Relaxed surfaces of Y4CaW2O12 (C2/m)

Miller indices refer to the conventional cell with roughly a = 12.3 Å, b = 5.8 Å, c = 7.5 Å, beta = 107.8°. A slab's termination, or an adsorbate's site, needn't be the most stable one. Unless it was free, the lattice is the bulk crystal's, which may come from another functional.

A (11-2) slab (4 Ca, 48 O, 8 W and 16 Y atoms), relaxed in r2SCAN:
76
Lattice="6.788 0 0 -0.2522 11.8838 0 0 0 27.2992" pbc="T T F"
O 1.485 9.046 7.67
O 0.971 6.288 7.942
O 4.094 8.167 8.023
O 4.42 0.272 8.218
O 1.012 2.261 8.244
W 2.407 7.374 8.325
O 3.464 5.675 8.57
Ca 5.561 2.291 8.829
Y 2.382 0.748 8.913
Y 4.825 10.262 8.852
Y 1.782 4.147 9.055
Y 5.501 6.351 9.079
O 0.232 11.06 9.312
W 1.25 9.269 9.561
O 6.399 4.44 9.658
O 6.348 8.467 9.727
O 3.302 2.534 9.778
O 2.808 10.308 9.834
O 2.19 7.617 10.204
O 6.056 1.369 10.809
O 1.889 0.509 11.235
O 5.18 6.437 11.234
O 5.163 10.528 11.171
O 1.935 4.5 11.277
W -0.071 11.581 11.345
O 0.941 9.815 11.636
Y 2.781 2.581 11.916
Y 6.608 4.806 11.911
Ca 2.934 6.533 12.069
Y 6.031 8.283 12.197
Y 3.052 10.53 12.249
O 4.858 3.344 12.529
W 5.889 1.536 12.755
O 4.182 0.754 12.855
O 0.635 2.607 12.921
O 0.672 6.653 12.876
O 3.914 8.603 12.859
O -0.222 11.757 13.293
O 3.611 5.515 14.006
O 3.006 2.781 14.378
O 6.247 4.635 14.444
O 6.262 8.669 14.44
O 2.716 10.619 14.423
W 4.539 3.852 14.544
O 5.571 2.044 14.77
Y 0.337 6.742 15.051
Y 4.145 8.99 15.102
Ca 0.454 10.739 15.23
Y 3.82 0.582 15.389
Y 0.859 2.807 15.383
O 2.448 7.457 15.663
O 1.705 0.888 16.022
W 3.459 5.691 15.955
O 1.751 4.879 16.064
O 5.013 6.744 16.129
O 4.997 10.835 16.066
O 4.372 4.019 16.49
O 1.198 9.655 17.095
O 0.338 2.854 17.521
O 0.58 6.964 17.465
O 4.03 0.948 17.641
O 3.828 8.805 17.572
W 2.138 8.004 17.738
O 3.156 6.212 17.987
Y 1.858 1.241 18.245
Y 4.675 10.921 18.22
Y 1.259 4.64 18.386
Y 5.351 7.01 18.447
Ca 4.868 3.098 18.47
O -0.076 11.597 18.729
W 0.981 9.898 18.975
O 2.629 3.127 19.055
O 6.009 5.116 19.082
O 6.082 9.105 19.277
O 2.417 10.984 19.357
O 1.903 8.226 19.629

A (001) slab (2 Ca, 24 O, 4 W and 8 Y atoms), relaxed in r2SCAN with the first 16 atoms held:
38
Lattice="5.7803 0 0 -2.8902 6.1419 0 0 0 28.4674" pbc="T T F"
O -1.396 4.357 11.648
O 1.396 4.357 11.648
W 1.279 0 12.192
W 4.502 0 12.192
O 1.495 1.785 12.736
O 4.286 1.785 12.736
Y 0 3.429 13.516
O 0 5.737 13.479
O 2.89 5.717 13.63
Y 2.89 1.545 14.838
O -1.402 3.179 15.191
O 1.402 3.179 15.191
Ca 2.89 4.972 15.785
O 1.488 0.622 16.38
O 4.292 0.622 16.38
Y 0 2.256 16.733
Y 2.89 4.038 7.812
O -1.501 5.553 8.115
O 1.501 5.553 8.115
Ca 0 1.146 8.663
O 1.487 2.951 9.153
O 4.294 2.951 9.153
Y 0 4.699 9.447
O 0 0.451 10.768
O 2.89 0.419 10.908
Y 2.89 2.714 10.879
Y 2.89 0.371 18.04
O 2.89 4.156 17.999
O 0 4.209 18.155
O 1.399 2.004 18.786
O 4.381 2.004 18.786
W -1.608 3.853 19.474
W 1.608 3.853 19.474
O -1.427 5.627 19.924
O 1.427 5.627 19.924
Y 0 1.132 20.228
O 0 3.274 20.648
O 2.89 3.234 20.824

A (310) slab (4 Ca, 48 O, 8 W and 16 Y atoms), relaxed in r2SCAN:
76
Lattice="7.5591 0 0 1.9018 10.4539 0 0 0 29.7522" pbc="T T F"
O 8.137 8.093 8.606
O 3.309 8.126 8.657
O 3.824 2.242 9.333
O 7.502 2.425 9.374
O 5.723 5.685 9.442
W 1.924 9.088 9.394
O 1.399 0.125 9.638
O 6.142 0.059 9.598
Y 5.447 3.57 9.841
Y 2.077 3.287 9.875
Ca 3.812 0.021 10.018
Y 7.318 6.871 10.222
Y 4.031 6.807 10.309
W 7.518 0.989 10.632
O 3.522 4.648 10.734
O 5.714 8.212 10.769
O 7.876 4.65 10.913
O 1.888 8.047 10.893
O 1.371 2.304 11.668
O 6.179 2.448 11.661
O 7.5 0.172 12.324
O 3.814 0.185 12.383
W 7.587 3.727 12.505
O 3.839 7.078 12.557
O 7.576 7.085 12.567
Y 5.551 8.484 12.998
O 6.074 4.814 13.129
Y 2.133 8.392 13.145
Ca 3.765 4.786 13.234
O 1.509 4.738 13.398
Y 2.039 1.13 13.548
Y 5.491 1.192 13.458
O 3.793 2.498 13.982
O 7.544 2.507 13.964
W 7.563 5.84 13.959
O 3.785 9.429 14.111
O 7.676 9.4 14.119
O 1.345 7.156 14.888
O 6.214 7.227 14.864
O 3.774 4.954 15.641
O 7.442 4.982 15.633
O 1.864 1.43 15.77
O 5.673 1.422 15.788
W 7.555 8.543 15.793
Y 3.618 2.799 16.204
Y 7.725 2.737 16.295
O 6.05 9.645 16.354
Ca 3.794 9.596 16.518
Y 5.426 5.991 16.607
O 9.044 9.568 16.624
Y 2.008 5.898 16.755
W 5.629 0.202 17.248
O 3.72 7.305 17.195
O 7.542 7.298 17.185
O 1.843 3.744 17.369
O 5.716 3.757 17.429
O 7.037 1.481 18.091
O 4.287 1.625 18.084
O 7.242 9.732 18.839
O 5.671 6.336 18.859
O 1.845 6.171 18.983
O 4.037 9.734 19.018
W 5.699 2.94 19.12
Y 3.528 7.576 19.443
Y 7.8 7.511 19.53
Ca 1.846 3.908 19.734
Y 0.21 0.359 19.911
Y 3.58 0.642 19.877
O 4.259 3.804 20.114
O 7.074 3.87 20.154
O 1.836 8.697 20.31
O 5.714 1.504 20.378
O 1.833 1.687 20.419
W 5.635 5.294 20.358
O 4.25 6.256 21.096
O 6.981 6.289 21.146
